Relaxed structures: Fm-3m Al(110) on P6/mmm ThIr5(10-10)

8 cells of Al(110) on 4 of ThIr5(10-10), with [1-1-4] along [0001]; the film is strained by +3.9% and −1.6% in the plane and −0.4% along its normal. The learned potential PET-MAD placed the film on the substrate, for up to three pairs of terminations. DFT then relaxed up to 6 Å on each side of the interface, with the rest of the substrate held and the rest of the film rigid, and the same atoms of each slab alone.

The interface (Al72Ir60Th12), relaxed in r2SCAN+rVV10:
144
Lattice="-8.6655 0 0 -4.3327 -10.5621 0 0 0 38.4" pbc="T T F"
Ir -10.835 -10.411 6.805
Ir -6.502 -10.411 6.805
Ir -6.502 -5.13 6.805
Ir -2.169 -5.13 6.805
Th -8.703 -8.16 7.055
Th -4.371 -8.16 7.055
Th -8.703 -2.879 7.055
Th -4.371 -2.879 7.055
Ir -8.669 -5.481 8.224
Ir -4.336 -5.481 8.224
Ir -8.669 -0.2 8.224
Ir -4.336 -0.2 8.224
Ir -10.84 -6.885 8.83
Ir -6.508 -6.885 8.83
Ir -6.508 -1.604 8.83
Ir -2.175 -1.604 8.83
Ir -10.841 -9.545 9.265
Ir -6.508 -9.545 9.265
Ir -6.508 -4.264 9.265
Ir -2.176 -4.264 9.265
Ir -8.669 -8.033 9.891
Ir -4.336 -8.033 9.891
Ir -8.669 -2.751 9.891
Ir -4.336 -2.751 9.891
Ir -10.839 -7.879 11.316
Ir -6.507 -7.879 11.316
Ir -6.507 -2.598 11.316
Ir -2.174 -2.598 11.316
Th -8.723 -5.343 11.404
Th -4.39 -5.343 11.404
Th -4.39 -0.062 11.404
Th -0.057 -0.062 11.404
Ir -8.665 -7.922 12.855
Ir -4.333 -7.922 12.855
Ir -8.665 -2.64 12.855
Ir -4.333 -2.64 12.855
Ir -10.832 -9.242 13.617
Ir -6.499 -9.242 13.617
Ir -10.832 -6.601 13.617
Ir -6.499 -6.601 13.617
Ir -6.499 -3.961 13.617
Ir -2.166 -3.961 13.617
Ir -6.499 -1.32 13.617
Ir -2.166 -1.32 13.617
Ir -8.663 -5.276 14.311
Ir -4.33 -0.005 14.369
Ir -4.343 -5.277 14.524
Ir -8.653 -0.076 14.601
Th -8.757 -7.929 15.727
Th -4.391 -7.939 15.767
Ir -6.58 -10.519 15.903
Th -8.659 -2.76 15.914
Th -4.316 -2.526 15.854
Ir -6.403 -0.039 15.932
Ir -6.682 -5.409 16.01
Ir -10.704 -5.288 15.957
Ir -4.382 -5.217 17.13
Ir -12.932 -10.508 17.425
Ir -4.3 -0.138 17.647
Ir -8.689 -5.524 17.723
Ir -2.013 -1.387 17.993
Ir -6.535 -9.099 18.143
Ir -6.501 -3.797 18.105
Ir -10.668 -9.153 18.18
Ir -11.179 -6.668 18.193
Ir -2.206 -3.91 18.237
Ir -6.558 -1.335 18.159
Ir -6.255 -6.38 18.628
Al -8.595 -7.903 18.779
Al -4.29 -8.442 18.987
Al -4.432 -4.404 19.467
Al -8.541 -3.843 19.519
Ir -4.224 -1.919 19.556
Ir -8.663 -1.244 19.878
Al -2.354 -0.036 20.056
Al -10.778 -5.42 20.229
Al -10.604 -8.04 20.548
Al -6.46 -7.938 20.517
Al -2.082 -2.674 20.5
Ir -8.496 -6.284 20.641
Al -6.417 -2.377 20.561
Ir -4.238 -6.636 20.794
Al -6.324 -5.245 21.127
Al -12.114 -10.122 21.447
Al -4.173 -1.315 21.866
Al -8.66 -2.071 22.146
Al -9.448 -4.594 22.217
Al -7.51 -9.398 22.317
Al -4.683 -7.949 22.911
Al -3.564 -5.359 22.889
Al -9.995 -9.325 22.987
Al -8.402 -6.92 23.067
Al -7.092 -3.954 23.324
Al -2.408 -2.767 23.364
Al -6.321 -1.381 23.396
Al -1.208 -0.077 23.436
Al -10.85 -7.316 24.625
Al -5.918 -6.013 24.649
Al -4.753 -3.378 24.623
Al -3.782 -0.667 24.605
Al -11.942 -9.927 24.738
Al -6.955 -8.579 24.754
Al -9.736 -4.781 24.771
Al -8.66 -2.083 24.806
Al -9.456 -9.318 26.095
Al -4.581 -7.998 26.095
Al -8.373 -6.677 26.095
Al -3.498 -5.357 26.095
Al -7.289 -4.037 26.095
Al -2.415 -2.717 26.095
Al -6.206 -1.396 26.095
Al -1.332 -0.076 26.095
Al -11.894 -9.98 27.523
Al -7.019 -8.659 27.523
Al -10.811 -7.339 27.523
Al -5.936 -6.019 27.523
Al -9.727 -4.699 27.523
Al -4.853 -3.378 27.523
Al -8.644 -2.058 27.523
Al -3.77 -0.738 27.523
Al -9.456 -9.32 28.886
Al -4.582 -8 28.886
Al -8.373 -6.68 28.886
Al -3.498 -5.36 28.886
Al -7.29 -4.039 28.886
Al -2.415 -2.719 28.886
Al -6.207 -1.399 28.886
Al -1.332 -0.079 28.886
Al -11.897 -9.988 30.352
Al -7.023 -8.667 30.352
Al -10.814 -7.347 30.352
Al -5.94 -6.027 30.352
Al -9.731 -4.707 30.352
Al -4.856 -3.386 30.352
Al -8.648 -2.066 30.352
Al -3.773 -0.746 30.352
Al -9.461 -9.329 31.647
Al -4.587 -8.009 31.647
Al -8.378 -6.689 31.647
Al -3.504 -5.369 31.647
Al -7.295 -4.048 31.647
Al -2.421 -2.728 31.647
Al -6.212 -1.408 31.647
Al -1.337 -0.088 31.647

The strained slab of Fm-3m Al(110) alone (Al72), relaxed in r2SCAN+rVV10:
72
Lattice="-8.6655 0 0 -4.3327 -10.5621 0 0 0 25.6" pbc="T T F"
Al -8.919 -10.463 7.263
Al -4.044 -9.143 7.263
Al -7.836 -7.823 7.263
Al -2.961 -6.503 7.264
Al -6.752 -5.182 7.264
Al -1.877 -3.862 7.263
Al -5.669 -2.542 7.263
Al -0.794 -1.222 7.264
Al -6.481 -9.802 8.597
Al -10.272 -8.482 8.597
Al -5.397 -7.162 8.597
Al -9.188 -5.842 8.597
Al -4.314 -4.521 8.597
Al -8.105 -3.201 8.597
Al -3.231 -1.881 8.597
Al -7.022 -0.56 8.597
Al -8.916 -10.461 10.008
Al -4.042 -9.141 10.008
Al -7.833 -7.821 10.008
Al -2.958 -6.501 10.008
Al -6.75 -5.18 10.008
Al -1.875 -3.86 10.008
Al -5.667 -2.54 10.008
Al -0.792 -1.22 10.008
Al -6.478 -9.8 11.378
Al -10.269 -8.479 11.378
Al -5.395 -7.159 11.378
Al -9.185 -5.839 11.378
Al -4.311 -4.519 11.378
Al -8.102 -3.198 11.378
Al -3.228 -1.878 11.378
Al -7.019 -0.558 11.378
Al -8.913 -10.458 12.795
Al -4.039 -9.137 12.795
Al -7.83 -7.817 12.795
Al -2.956 -6.497 12.795
Al -6.747 -5.177 12.795
Al -1.873 -3.856 12.795
Al -5.664 -2.536 12.795
Al -0.789 -1.216 12.795
Al -6.477 -9.799 14.223
Al -10.268 -8.479 14.223
Al -5.394 -7.159 14.223
Al -9.185 -5.839 14.223
Al -4.311 -4.518 14.223
Al -8.102 -3.198 14.223
Al -3.228 -1.878 14.223
Al -7.019 -0.557 14.223
Al -8.914 -10.46 15.586
Al -4.039 -9.14 15.586
Al -7.83 -7.82 15.586
Al -2.956 -6.499 15.586
Al -6.747 -5.179 15.586
Al -1.873 -3.859 15.586
Al -5.664 -2.539 15.586
Al -0.79 -1.218 15.586
Al -6.481 -9.807 17.052
Al -10.272 -8.487 17.052
Al -5.397 -7.167 17.052
Al -9.188 -5.846 17.052
Al -4.314 -4.526 17.052
Al -8.105 -3.206 17.052
Al -3.231 -1.886 17.052
Al -7.022 -0.565 17.052
Al -8.919 -10.469 18.347
Al -4.045 -9.149 18.347
Al -7.836 -7.829 18.347
Al -2.961 -6.508 18.347
Al -6.753 -5.188 18.347
Al -1.878 -3.868 18.347
Al -5.669 -2.548 18.347
Al -0.795 -1.227 18.347

The interface (Al72Ir60Th12), relaxed in r2SCAN+rVV10:
144
Lattice="-8.6655 0 0 -4.3327 -10.5621 0 0 0 38.4" pbc="T T F"
Ir -8.665 -5.293 6.842
Ir -4.333 -5.293 6.842
Ir -8.665 -0.012 6.842
Ir -4.333 -0.012 6.842
Ir -10.831 -9.318 7.325
Ir -6.498 -9.318 7.325
Ir -10.831 -6.543 7.322
Ir -6.498 -6.543 7.322
Ir -6.498 -4.037 7.325
Ir -2.165 -4.037 7.325
Ir -6.498 -1.262 7.322
Ir -2.165 -1.262 7.322
Ir -8.666 -7.933 7.49
Ir -4.333 -7.933 7.49
Ir -8.666 -2.652 7.49
Ir -4.333 -2.652 7.49
Ir -10.832 -7.924 9.475
Ir -6.499 -7.924 9.475
Ir -6.499 -2.642 9.475
Ir -2.166 -2.642 9.475
Th -8.685 -5.288 9.642
Th -4.352 -5.288 9.642
Th -4.352 -0.007 9.642
Th -0.019 -0.007 9.642
Ir -8.663 -7.925 10.99
Ir -4.33 -7.925 10.99
Ir -8.663 -2.644 10.99
Ir -4.33 -2.644 10.99
Ir -10.832 -9.242 11.786
Ir -6.499 -9.242 11.786
Ir -10.832 -6.601 11.786
Ir -6.499 -6.601 11.786
Ir -6.499 -3.961 11.786
Ir -2.166 -3.961 11.786
Ir -6.499 -1.32 11.786
Ir -2.166 -1.32 11.786
Ir -8.665 -5.281 12.548
Ir -4.333 -5.281 12.548
Ir -4.333 0 12.548
Ir 0 0 12.548
Th -8.671 -7.914 13.974
Th -4.343 -2.663 13.975
Th -8.644 -2.632 13.967
Ir -10.91 -10.475 14.145
Ir -6.42 -10.457 14.125
Th -4.277 -7.934 14.05
Ir -10.803 -5.424 14.113
Ir -6.508 -5.277 14.054
Ir -8.673 -10.511 15.376
Ir -4.354 -5.192 15.623
Ir -4.325 -10.542 15.738
Ir -8.701 -5.558 15.73
Ir -6.45 -6.801 16.102
Ir -2.117 -3.9 16.145
Ir -2.284 -1.36 16.253
Ir -6.631 -4.048 16.357
Ir -6.329 -1.416 16.37
Ir -6.574 -9.288 16.519
Ir -10.686 -9.191 16.495
Ir -10.99 -6.615 16.545
Ir -8.656 -2.489 16.961
Ir -4.309 -2.968 17.216
Ir -4.33 -8.181 17.395
Ir -8.577 -7.633 17.456
Th -4.275 -0.073 18.237
Th -5.289 -5.76 18.388
Th -9.546 -4.824 18.482
Th -8.084 -0.123 18.507
Ir -6.655 -2.925 18.776
Ir -1.976 -2.068 18.791
Ir -6.426 -8.758 19.263
Ir -10.87 -7.641 19.284
Al -4.027 -3.082 19.66
Al -8.35 -7.314 19.902
Al -4.324 -8.261 20.477
Al -8.838 -2.474 20.468
Al -1.789 -0.331 20.486
Al -7.18 -4.528 20.628
Al -10.24 -9.589 20.725
Al -3.236 -5.58 20.655
Al -6.205 -1.665 20.749
Al -7.171 -8.877 21.758
Al -5.761 -6.389 21.841
Al -10.484 -7.34 21.892
Al -9.573 -4.717 21.927
Al -3.923 -1.087 21.939
Al -8.025 -0.109 21.971
Al -4.856 -3.746 22.1
Al -8.247 -6.847 23.237
Al -9.485 -9.527 23.302
Al -4.567 -8.35 23.271
Al -7.24 -4.241 23.341
Al -2.465 -3.011 23.329
Al -1.576 -0.413 23.302
Al -3.469 -5.672 23.364
Al -6.252 -1.675 23.405
Al -7.044 -8.915 24.642
Al -8.696 -2.307 24.637
Al -11.945 -10.267 24.694
Al -10.798 -7.604 24.684
Al -5.896 -6.279 24.657
Al -9.713 -4.949 24.702
Al -3.853 -1 24.731
Al -4.842 -3.655 24.776
Al -9.466 -9.581 26.101
Al -4.592 -8.26 26.101
Al -8.383 -6.94 26.101
Al -3.509 -5.62 26.101
Al -7.3 -4.3 26.101
Al -2.425 -2.979 26.101
Al -6.217 -1.659 26.101
Al -1.342 -0.339 26.101
Al -11.904 -10.242 27.529
Al -7.03 -8.922 27.529
Al -10.821 -7.602 27.529
Al -5.947 -6.282 27.529
Al -9.738 -4.961 27.529
Al -4.864 -3.641 27.529
Al -8.655 -2.321 27.529
Al -3.78 -1.001 27.529
Al -9.467 -9.583 28.892
Al -4.592 -8.263 28.892
Al -8.383 -6.943 28.892
Al -3.509 -5.622 28.892
Al -7.3 -4.302 28.892
Al -2.426 -2.982 28.892
Al -6.217 -1.662 28.892
Al -1.343 -0.341 28.892
Al -11.908 -10.25 30.357
Al -7.033 -8.93 30.357
Al -10.825 -7.61 30.357
Al -5.95 -6.29 30.357
Al -9.741 -4.969 30.357
Al -4.867 -3.649 30.357
Al -8.658 -2.329 30.357
Al -3.784 -1.009 30.357
Al -9.472 -9.592 31.653
Al -4.598 -8.272 31.653
Al -8.389 -6.952 31.653
Al -3.514 -5.631 31.653
Al -7.305 -4.311 31.653
Al -2.431 -2.991 31.653
Al -6.222 -1.671 31.653
Al -1.348 -0.35 31.653
